Relaxed structures: P-3m1 CaMg2N2(0001) on Fd-3m Ge(111)

4 cells of CaMg2N2(0001) on 3 of Ge(111), with [2-1-10] along [1-21]; the film is strained by −1.7% and −1.7% in the plane and +1.3% along its normal. The learned potential PET-MAD placed the film on the substrate, for up to three pairs of terminations. DFT then relaxed up to 6 Å on each side of the interface, with the rest of the substrate held and the rest of the film rigid, and the same atoms of each slab alone.

The interface (12 Ca, 42 Ge, 3 H, 24 Mg and 24 N atoms), relaxed in r2SCAN+rVV10:
105
Lattice="0 6.9296 0 -6.0012 -3.4648 0 0 0 56" pbc="T T F"
H -5.991 1.156 7.394
H -1.99 1.156 7.394
H -3.99 4.621 7.394
Ge -5.992 1.157 8.936
Ge -1.992 1.157 8.936
Ge -3.992 4.622 8.936
Ge -5.993 -1.153 9.715
Ge -3.993 2.312 9.715
Ge -1.992 5.776 9.715
Ge -5.994 -1.154 12.16
Ge -3.993 2.311 12.16
Ge -1.993 5.775 12.16
Ge -3.994 0.001 12.982
Ge -5.994 3.465 12.982
Ge -1.993 3.465 12.982
Ge -4.001 0 15.431
Ge 0 0 15.431
Ge -2 3.465 15.431
Ge -4.001 -2.31 16.248
Ge -2 1.155 16.248
Ge 0 4.62 16.248
Ge -4.001 -2.31 18.698
Ge -2 1.155 18.698
Ge 0 4.62 18.698
Ge -2 -1.155 19.515
Ge -4.001 2.31 19.515
Ge 0 2.31 19.515
Ge -2 -1.155 21.965
Ge -4.001 2.31 21.965
Ge 0 2.31 21.965
Ge -4.001 0 22.782
Ge 0 0 22.782
Ge -2 3.465 22.782
Ge -5.997 -3.454 25.236
Ge -4.014 -0.002 25.236
Ge -1.994 3.454 25.237
Ge -2.014 1.139 26.059
Ge -3.985 4.62 26.059
Ge -0.013 4.639 26.058
Ge -5.997 1.162 28.512
Ge -2.011 1.152 28.514
Ge -3.996 4.611 28.514
Ge -0.008 2.313 29.284
Ge -4.009 2.313 29.41
Ge -2.011 -1.152 29.524
N -2.009 -1.153 31.424
Mg -3.098 0.744 31.729
Mg -5.823 2.307 31.729
Mg -3.106 3.885 31.729
Mg -0.008 2.313 31.903
N -5.011 -2.885 32.703
N -5.008 0.579 32.704
N -2.008 2.314 32.703
Ca -4.095 -1.152 34.177
Ca -0.965 0.655 34.177
Ca -4.009 2.312 34.151
Ca -0.966 3.97 34.178
N -3.001 0.568 35.802
N -0.008 2.313 35.786
N -3.001 4.058 35.802
N -0.023 5.778 35.802
Mg -2.008 -1.151 36.366
Mg -5.002 0.593 36.363
Mg -2.022 2.313 36.363
Mg -5.002 4.034 36.363
Mg -3.008 0.581 38.087
Mg -0.008 2.313 38.087
Mg -3.008 4.046 38.087
Mg -0.008 5.778 38.087
N -5.009 -2.884 38.656
N -2.009 -1.151 38.656
N -5.009 0.581 38.656
N -2.009 2.313 38.656
Ca -4.008 -1.151 40.286
Ca -1.008 0.581 40.286
Ca -4.008 2.313 40.286
Ca -1.008 4.046 40.286
N -3.008 0.581 41.919
N -0.008 2.314 41.919
N -3.008 4.046 41.919
N -0.008 5.778 41.919
Mg -5.008 -2.883 42.487
Mg -2.008 -1.151 42.487
Mg -5.008 0.581 42.487
Mg -2.008 2.314 42.487
Mg -3.007 0.58 44.201
Mg -0.007 2.312 44.201
Mg -3.007 4.045 44.201
Mg -0.007 5.777 44.201
N -5.008 -2.885 44.754
N -2.007 -1.153 44.754
N -5.008 0.58 44.754
N -2.007 2.312 44.754
Ca -4 -1.149 46.395
Ca -0.999 0.584 46.395
Ca -4 2.316 46.395
Ca -0.999 4.049 46.395
N -3.005 0.581 48.006
N -0.004 2.313 48.006
N -3.005 4.046 48.006
N -0.004 5.778 48.006
Mg -5.005 -2.883 48.614
Mg -2.004 -1.15 48.614
Mg -5.005 0.582 48.614
Mg -2.004 2.314 48.614

The strained slab of P-3m1 CaMg2N2(0001) alone (12 Ca, 24 Mg and 24 N atoms), relaxed in r2SCAN+rVV10:
60
Lattice="0 6.9296 0 -6.0012 -3.4648 0 0 0 30.24" pbc="T T F"
Mg -3.008 0.581 6.793
Mg -0.007 2.314 6.793
Mg -3.008 4.046 6.793
Mg -0.007 5.779 6.793
N -5.008 -2.883 7.411
N -2.007 -1.151 7.411
N -5.008 0.581 7.411
N -2.007 2.314 7.411
Ca -4.008 -1.15 9.007
Ca -1.007 0.582 9.007
Ca -4.007 2.315 9.008
Ca -1.007 4.047 9.007
N -3.007 0.583 10.631
N -0.006 2.315 10.631
N -3.007 4.047 10.631
N -0.006 5.78 10.631
Mg -5.007 -2.882 11.2
Mg -2.007 -1.15 11.2
Mg -5.007 0.583 11.2
Mg -2.007 2.315 11.2
Mg -3.007 0.583 12.919
Mg -0.006 2.315 12.919
Mg -3.007 4.048 12.919
Mg -0.006 5.78 12.919
N -5.007 -2.882 13.488
N -2.007 -1.149 13.488
N -5.007 0.583 13.488
N -2.007 2.315 13.488
Ca -4.006 -1.149 15.118
Ca -1.006 0.583 15.118
Ca -4.006 2.316 15.118
Ca -1.006 4.048 15.118
N -3.007 0.583 16.751
N -0.006 2.316 16.751
N -3.007 4.048 16.751
N -0.006 5.78 16.751
Mg -5.007 -2.881 17.319
Mg -2.006 -1.149 17.319
Mg -5.007 0.584 17.319
Mg -2.006 2.316 17.319
Mg -3.006 0.582 19.034
Mg -0.005 2.314 19.034
Mg -3.006 4.047 19.034
Mg -0.005 5.779 19.034
N -5.006 -2.883 19.586
N -2.005 -1.151 19.586
N -5.006 0.582 19.586
N -2.005 2.314 19.586
Ca -3.998 -1.146 21.227
Ca -0.997 0.586 21.227
Ca -3.998 2.318 21.227
Ca -0.997 4.051 21.227
N -3.003 0.583 22.838
N -0.002 2.315 22.838
N -3.003 4.048 22.838
N -0.002 5.78 22.838
Mg -5.003 -2.881 23.446
Mg -2.003 -1.148 23.446
Mg -5.003 0.584 23.446
Mg -2.003 2.316 23.446
